Relaxed point defects in Ag25Bi3O18 (P-3)

Each is one defect in a periodic cell, named by the atoms that it adds and removes. Nearby atoms may have rearranged, and its site needn't be the most stable one. Unless it was free, the lattice is the bulk crystal's, which may come from another functional.

O in place of one Bi atom (Ag50Bi5O37, charge +3), loosely relaxed in r2SCAN:
92
Lattice="11.5903 0 0 5.7952 10.0375 0 0 0 12.551" pbc="T T T"
Ag 8.666 4.889 0.021
Ag 14.404 5.121 0.06
Ag 11.459 9.855 0.128
O 10.594 4.314 0.381
O 13.982 7.094 0.388
O 9.948 8.452 0.419
Ag 2.849 0.018 0.809
Ag 10.147 2.378 0.97
Ag 15.877 7.584 1.003
Ag 8.162 7.396 1.508
Ag 7.317 2.335 1.571
Ag 4.128 2.57 1.614
Ag 5.953 5.248 1.596
O 1.276 1.112 1.707
Ag 12.65 3.256 1.877
O 10.037 0.532 1.994
O 6.076 8.144 1.959
O 11.485 6.217 2.125
Ag 14.246 9.297 2.377
O 10.363 6.54 2.805
Ag 8.859 4.997 2.918
O 12.238 5.18 2.906
Ag 14.435 5.208 3.063
Bi 5.972 9.938 3.109
O 12.668 8.267 3.163
Ag 6.004 0.075 3.288
O 4.975 1.891 3.414
O 7.708 3.298 3.426
O 4.948 4.999 3.443
Ag 3.434 0.544 4.063
Ag 9.663 2.543 4.101
Ag 4.665 6.989 4.287
O 7.632 9.238 4.277
O 11.585 1.584 4.575
Ag 10.405 7.785 4.605
O 16.219 9.117 4.724
Bi 5.884 3.433 4.768
Ag 11.433 4.843 4.848
Ag 13.312 7.567 4.965
Ag 1.807 2.546 5.144
Ag 7.354 7.315 5.135
Ag 8.638 0.232 5.352
O 3.72 3.133 5.83
O 7.118 1.642 5.931
O 6.664 5.442 5.917
Ag 0.049 0.058 6.198
Ag 5.831 0.06 6.326
Ag 2.9 4.97 6.316
Ag 8.655 5.058 6.351
O 10.314 8.51 6.615
O 10.654 4.677 6.77
O 13.725 6.814 6.848
Ag 8.803 9.89 7.192
Ag 15.634 7.526 7.329
Ag 10.122 2.718 7.354
O 1.23 0.998 7.739
O 5.865 8.518 7.722
Ag 4.134 2.519 7.812
Ag 7.274 2.384 7.901
Ag 5.843 5.215 7.872
Bi 11.482 6.687 7.892
O 9.832 0.755 8.107
Ag 12.729 3.1 8.331
Ag 7.738 7.509 8.292
Ag 13.96 9.504 8.429
O 9.656 6.811 9.135
O 12.312 5.091 9.215
O 12.437 8.19 9.24
Bi 11.468 0.054 9.305
Ag 14.378 4.985 9.523
Ag 8.546 5.057 9.465
Ag 5.722 0.017 9.566
O 4.708 1.865 9.742
O 7.505 3.256 9.812
O 4.881 4.949 9.757
Ag 3.126 0.497 10.291
O 7.302 9.163 10.332
Ag 4.454 6.998 10.428
O 11.524 1.82 10.492
Ag 9.494 2.613 10.495
O 15.935 9.137 10.712
Bi 5.699 3.342 11.112
Ag 11.478 4.846 11.139
Ag 9.92 7.647 11.06
Ag 13.13 7.564 11.13
Ag 7.059 7.28 11.365
Ag 1.647 2.525 11.521
Ag 8.498 0.203 11.566
O 6.678 5.333 12.171
O 6.926 1.432 12.272
O 3.505 3.194 12.265
Ag 5.785 9.956 12.46

O in place of one Bi atom (Ag50Bi5O37, charge -1), loosely relaxed in r2SCAN:
92
Lattice="11.5903 0 0 5.7952 10.0375 0 0 0 12.551" pbc="T T T"
Ag 8.754 4.813 0.064
Ag 14.47 5.05 0.075
Ag 11.528 9.805 0.129
O 10.714 4.283 0.335
O 14.056 7.007 0.44
O 9.996 8.407 0.397
Ag 10.261 2.305 0.762
Ag 2.975 0.002 0.911
Ag 4.383 7.509 1.109
Ag 8.167 7.4 1.436
O 10.307 0.357 1.508
Ag 7.338 2.317 1.594
Ag 4.08 2.607 1.612
Ag 5.868 5.113 1.614
Ag 12.656 3.318 1.745
O 1.556 1.155 1.923
Ag 14.265 9.527 2.113
O 11.366 6.326 2.194
O 6.187 8.101 2.154
O 12.008 5.191 2.925
O 10.207 6.685 2.869
Ag 8.708 5.171 3.04
O 12.742 8.477 3.048
Bi 0.169 0.001 3.097
Ag 5.962 0.199 3.242
Ag 14.21 5.287 3.154
O 7.524 3.457 3.411
O 4.858 1.967 3.464
O 4.755 5.001 3.456
Ag 9.47 2.628 3.885
Ag 4.607 7.081 4.146
Ag 3.394 0.576 4.232
O 11.447 1.894 4.155
O 16.097 9.233 4.479
O 7.457 9.463 4.569
Ag 10.346 7.811 4.715
Bi 5.73 3.5 4.799
Ag 13.351 7.731 4.842
Ag 11.261 4.895 4.872
Ag 1.659 2.681 5.014
Ag 8.676 0.36 5.32
Ag 7.178 7.489 5.29
O 7.097 1.717 5.905
O 3.574 3.145 5.86
O 6.591 5.531 5.897
Ag 11.604 0.486 6.191
Ag 14.424 5.037 6.286
Ag 5.845 0.108 6.361
Ag 8.574 5.126 6.351
O 13.737 6.94 6.737
O 10.364 8.531 6.728
O 10.548 4.684 6.82
Ag 15.694 7.558 7.232
Ag 8.787 9.839 7.264
Ag 10.12 2.698 7.366
Ag 4.088 2.496 7.819
Bi 11.562 6.693 7.843
Ag 7.259 2.404 7.874
Ag 5.843 5.214 7.873
O 5.919 8.317 7.957
O 9.928 0.704 8.079
O 1.386 0.95 8.078
Ag 7.843 7.427 8.339
Ag 12.712 3.047 8.426
Ag 14.022 9.481 8.433
O 12.401 5.08 9.137
O 9.761 6.729 9.14
O 12.494 8.129 9.256
Bi 17.311 9.962 9.33
Ag 2.886 4.941 9.431
Ag 8.631 4.982 9.485
Ag 11.538 9.986 9.513
O 4.731 1.787 9.718
O 7.533 3.202 9.801
O 4.965 4.887 9.783
Ag 3.182 0.383 10.406
Ag 9.508 2.506 10.437
Ag 4.484 6.916 10.489
O 11.47 1.639 10.624
O 15.864 9.04 10.626
O 7.287 9.081 10.553
Ag 11.516 4.801 11.045
Bi 5.734 3.235 11.119
Ag 9.997 7.583 11.055
Ag 13.198 7.485 11.163
Ag 7.133 7.048 11.329
Ag 1.628 2.428 11.524
Ag 8.514 0.128 11.571
O 6.962 1.419 12.248
O 3.514 3.118 12.197
O 6.731 5.14 12.215
Ag 6.067 9.546 12.479

O in place of one Bi atom (Ag50Bi5O37, charge +2, atomic moments summing to 0.9 μB), loosely relaxed in r2SCAN:
92
Lattice="11.5903 0 0 5.7952 10.0375 0 0 0 12.551" pbc="T T T"
Ag 8.694 4.894 0.029
Ag 14.408 5.14 0.053
Ag 11.462 9.861 0.126
O 10.623 4.301 0.387
O 13.979 7.109 0.404
O 9.97 8.442 0.436
Ag 2.868 0.009 0.83
Ag 10.149 2.355 0.942
Ag 15.892 7.583 1.001
Ag 8.164 7.389 1.516
Ag 7.314 2.316 1.579
Ag 4.103 2.584 1.609
Ag 5.951 5.233 1.592
O 1.286 1.11 1.7
Ag 12.659 3.277 1.806
O 10.031 0.514 1.967
O 6.09 8.152 1.956
O 11.473 6.24 2.125
Ag 14.238 9.289 2.377
O 10.342 6.57 2.79
Ag 8.846 5.012 2.948
O 12.203 5.19 2.902
Ag 14.409 5.218 3.058
Bi 5.966 9.961 3.1
O 12.656 8.265 3.171
Ag 5.992 0.079 3.264
O 4.963 1.897 3.407
O 7.693 3.306 3.43
O 4.929 4.982 3.434
Ag 3.425 0.551 4.074
Ag 9.643 2.536 4.075
Ag 4.665 6.972 4.285
O 7.62 9.247 4.281
O 11.579 1.62 4.513
Ag 10.404 7.796 4.609
O 16.207 9.111 4.658
Bi 5.869 3.429 4.771
Ag 11.409 4.847 4.846
Ag 13.315 7.558 4.969
Ag 1.792 2.557 5.13
Ag 7.348 7.327 5.151
Ag 8.652 0.232 5.36
O 3.712 3.124 5.829
O 7.116 1.641 5.928
O 6.656 5.445 5.908
Ag 0.046 0.066 6.2
Ag 5.829 0.062 6.332
Ag 2.9 4.964 6.324
Ag 8.644 5.06 6.351
O 10.31 8.514 6.624
O 10.642 4.673 6.775
O 13.724 6.807 6.859
Ag 8.793 9.886 7.206
Ag 10.126 2.705 7.338
Ag 15.634 7.517 7.348
O 1.252 1.006 7.802
Ag 4.143 2.517 7.817
O 5.863 8.487 7.772
Ag 7.272 2.382 7.897
Ag 5.842 5.211 7.87
Bi 11.486 6.69 7.883
O 9.839 0.755 8.11
Ag 12.728 3.123 8.31
Ag 7.751 7.496 8.297
Ag 13.969 9.501 8.431
O 9.667 6.802 9.148
O 12.318 5.104 9.215
O 12.435 8.186 9.24
Bi 11.48 0.043 9.292
Ag 5.723 0.018 9.548
Ag 14.388 4.983 9.526
Ag 8.549 5.052 9.471
O 4.715 1.866 9.755
O 7.503 3.252 9.809
O 4.891 4.945 9.766
Ag 3.149 0.476 10.331
Ag 4.454 6.996 10.443
O 7.3 9.167 10.365
O 11.52 1.799 10.507
Ag 9.502 2.615 10.491
O 15.938 9.137 10.703
Bi 5.706 3.337 11.122
Ag 11.495 4.852 11.142
Ag 9.939 7.625 11.08
Ag 13.128 7.557 11.134
Ag 7.06 7.279 11.371
Ag 1.654 2.529 11.497
Ag 8.504 0.205 11.558
O 6.702 5.334 12.177
O 6.93 1.435 12.258
O 3.5 3.213 12.253
Ag 5.802 9.95 12.456
